Relaxed structures from a DFT study of a single Cu adatom on W(110) with Ir in a quarter of its top layer

They can include metastable forms and reference structures, such as a clean host or a free molecule. Learned potentials proposed many of the starting structures, and made any amorphous part.

A clean slab (Ir4W60), relaxed in r2SCAN+rVV10 with the first 32 atoms held:
64
Lattice="10.9521 0 0 -3.6507 10.3257 0 0 0 22.2" pbc="T T F"
W 0 0 2
W 2.738 0 2
W 5.476 0 2
W 8.214 0 2
W -0.913 2.581 2
W 1.825 2.581 2
W 4.563 2.581 2
W 7.301 2.581 2
W -1.825 5.163 2
W 0.913 5.163 2
W 3.651 5.163 2
W 6.389 5.163 2
W -2.738 7.744 2
W 0 7.744 2
W 2.738 7.744 2
W 5.476 7.744 2
W 0.913 1.291 4.236
W 3.651 1.291 4.236
W 6.389 1.291 4.236
W 9.127 1.291 4.236
W 0 3.872 4.236
W 2.738 3.872 4.236
W 5.476 3.872 4.236
W 8.214 3.872 4.236
W -0.913 6.454 4.236
W 1.825 6.454 4.236
W 4.563 6.454 4.236
W 7.301 6.454 4.236
W -1.825 9.035 4.236
W 0.913 9.035 4.236
W 3.651 9.035 4.236
W 6.389 9.035 4.236
W 2.719 0.014 6.497
W 8.195 0.014 6.497
W -0.893 2.568 6.497
W 1.842 2.605 6.458
W 4.583 2.568 6.497
W 7.318 2.605 6.458
W 3.634 5.139 6.458
W 9.11 5.139 6.458
W 0.893 5.177 6.497
W 6.369 5.177 6.497
W -2.719 7.731 6.497
W 2.757 7.731 6.497
W 0.017 7.768 6.458
W 5.493 7.768 6.458
W 1.808 10.302 6.458
W 7.284 10.302 6.458
Ir 0.913 1.291 8.546
Ir 6.389 1.291 8.546
Ir -0.913 6.454 8.546
Ir 4.563 6.454 8.546
W 2.738 3.872 8.602
W 8.214 3.872 8.602
W 0.913 9.035 8.602
W 6.389 9.035 8.602
W 3.651 1.291 8.666
W 9.127 1.291 8.666
W 0 3.872 8.666
W 5.476 3.872 8.666
W 1.825 6.454 8.666
W 7.301 6.454 8.666
W -1.825 9.035 8.666
W 3.651 9.035 8.666

A clean slab (Ir4W60), relaxed in PBEsol with the first 32 atoms held:
64
Lattice="10.9275 0 0 -3.6425 10.3025 0 0 0 22.1501" pbc="T T F"
W 0 0 1.995
W 2.732 0 1.995
W 5.464 0 1.995
W 8.196 0 1.995
W -0.911 2.576 1.995
W 1.821 2.576 1.995
W 4.553 2.576 1.995
W 7.285 2.576 1.995
W -1.821 5.151 1.995
W 0.911 5.151 1.995
W 3.642 5.151 1.995
W 6.374 5.151 1.995
W -2.732 7.727 1.995
W 0 7.727 1.995
W 2.732 7.727 1.995
W 5.464 7.727 1.995
W 0.911 1.288 4.226
W 3.643 1.288 4.226
W 6.374 1.288 4.226
W 9.106 1.288 4.226
W 0 3.863 4.226
W 2.732 3.863 4.226
W 5.464 3.863 4.226
W 8.196 3.863 4.226
W -0.911 6.439 4.226
W 1.821 6.439 4.226
W 4.553 6.439 4.226
W 7.285 6.439 4.226
W -1.821 9.015 4.226
W 0.911 9.015 4.226
W 3.643 9.015 4.226
W 6.374 9.015 4.226
W 1.839 2.6 6.44
W 7.302 2.6 6.44
W 3.625 5.127 6.44
W 9.089 5.127 6.44
W 0.017 7.752 6.44
W 5.481 7.752 6.44
W 1.804 10.278 6.44
W 7.268 10.278 6.44
W 2.713 0.013 6.478
W 8.177 0.013 6.478
W -0.892 2.562 6.478
W 4.572 2.562 6.478
W 0.892 5.165 6.478
W 6.355 5.165 6.478
W -2.713 7.714 6.478
W 2.751 7.714 6.478
Ir 0.911 1.288 8.524
Ir 6.374 1.288 8.524
Ir -0.911 6.439 8.524
Ir 4.553 6.439 8.524
W 3.643 1.288 8.636
W 9.106 1.288 8.636
W 0 3.863 8.636
W 2.732 3.863 8.582
W 5.464 3.863 8.636
W 8.196 3.863 8.582
W 1.821 6.439 8.636
W 7.285 6.439 8.636
W -1.821 9.015 8.636
W 0.911 9.015 8.582
W 3.643 9.015 8.636
W 6.374 9.015 8.582

A clean slab (Ir4W60), relaxed in RPBE with the first 32 atoms held:
64
Lattice="11.0765 0 0 -3.6922 10.443 0 0 0 22.4522" pbc="T T F"
W 0 0 2.023
W 2.769 0 2.023
W 5.538 0 2.023
W 8.307 0 2.023
W -0.923 2.611 2.023
W 1.846 2.611 2.023
W 4.615 2.611 2.023
W 7.384 2.611 2.023
W -1.846 5.222 2.023
W 0.923 5.222 2.023
W 3.692 5.222 2.023
W 6.461 5.222 2.023
W -2.769 7.832 2.023
W 0 7.832 2.023
W 2.769 7.832 2.023
W 5.538 7.832 2.023
W 0.923 1.305 4.284
W 3.692 1.305 4.284
W 6.461 1.305 4.284
W 9.23 1.305 4.284
W 0 3.916 4.284
W 2.769 3.916 4.284
W 5.538 3.916 4.284
W 8.307 3.916 4.284
W -0.923 6.527 4.284
W 1.846 6.527 4.284
W 4.615 6.527 4.284
W 7.384 6.527 4.284
W -1.846 9.138 4.284
W 0.923 9.138 4.284
W 3.692 9.138 4.284
W 6.461 9.138 4.284
W 1.864 2.636 6.532
W 7.402 2.636 6.532
W 3.674 5.196 6.532
W 9.213 5.196 6.532
W 0.018 7.858 6.532
W 5.556 7.858 6.532
W 1.828 10.418 6.532
W 7.366 10.418 6.532
W 2.749 0.014 6.569
W 8.287 0.014 6.569
W -0.903 2.597 6.569
W 4.635 2.597 6.569
W 0.903 5.236 6.569
W 6.441 5.236 6.569
W -2.749 7.818 6.569
W 2.789 7.818 6.569
Ir 0.923 1.305 8.647
Ir 6.461 1.305 8.647
Ir -0.923 6.527 8.647
Ir 4.615 6.527 8.647
W 2.769 3.916 8.698
W 8.307 3.916 8.698
W 0.923 9.138 8.698
W 6.461 9.138 8.698
W 3.692 1.305 8.752
W 9.23 1.305 8.752
W 0 3.916 8.752
W 5.538 3.916 8.752
W 1.846 6.527 8.752
W 7.384 6.527 8.752
W -1.846 9.138 8.752
W 3.692 9.138 8.752
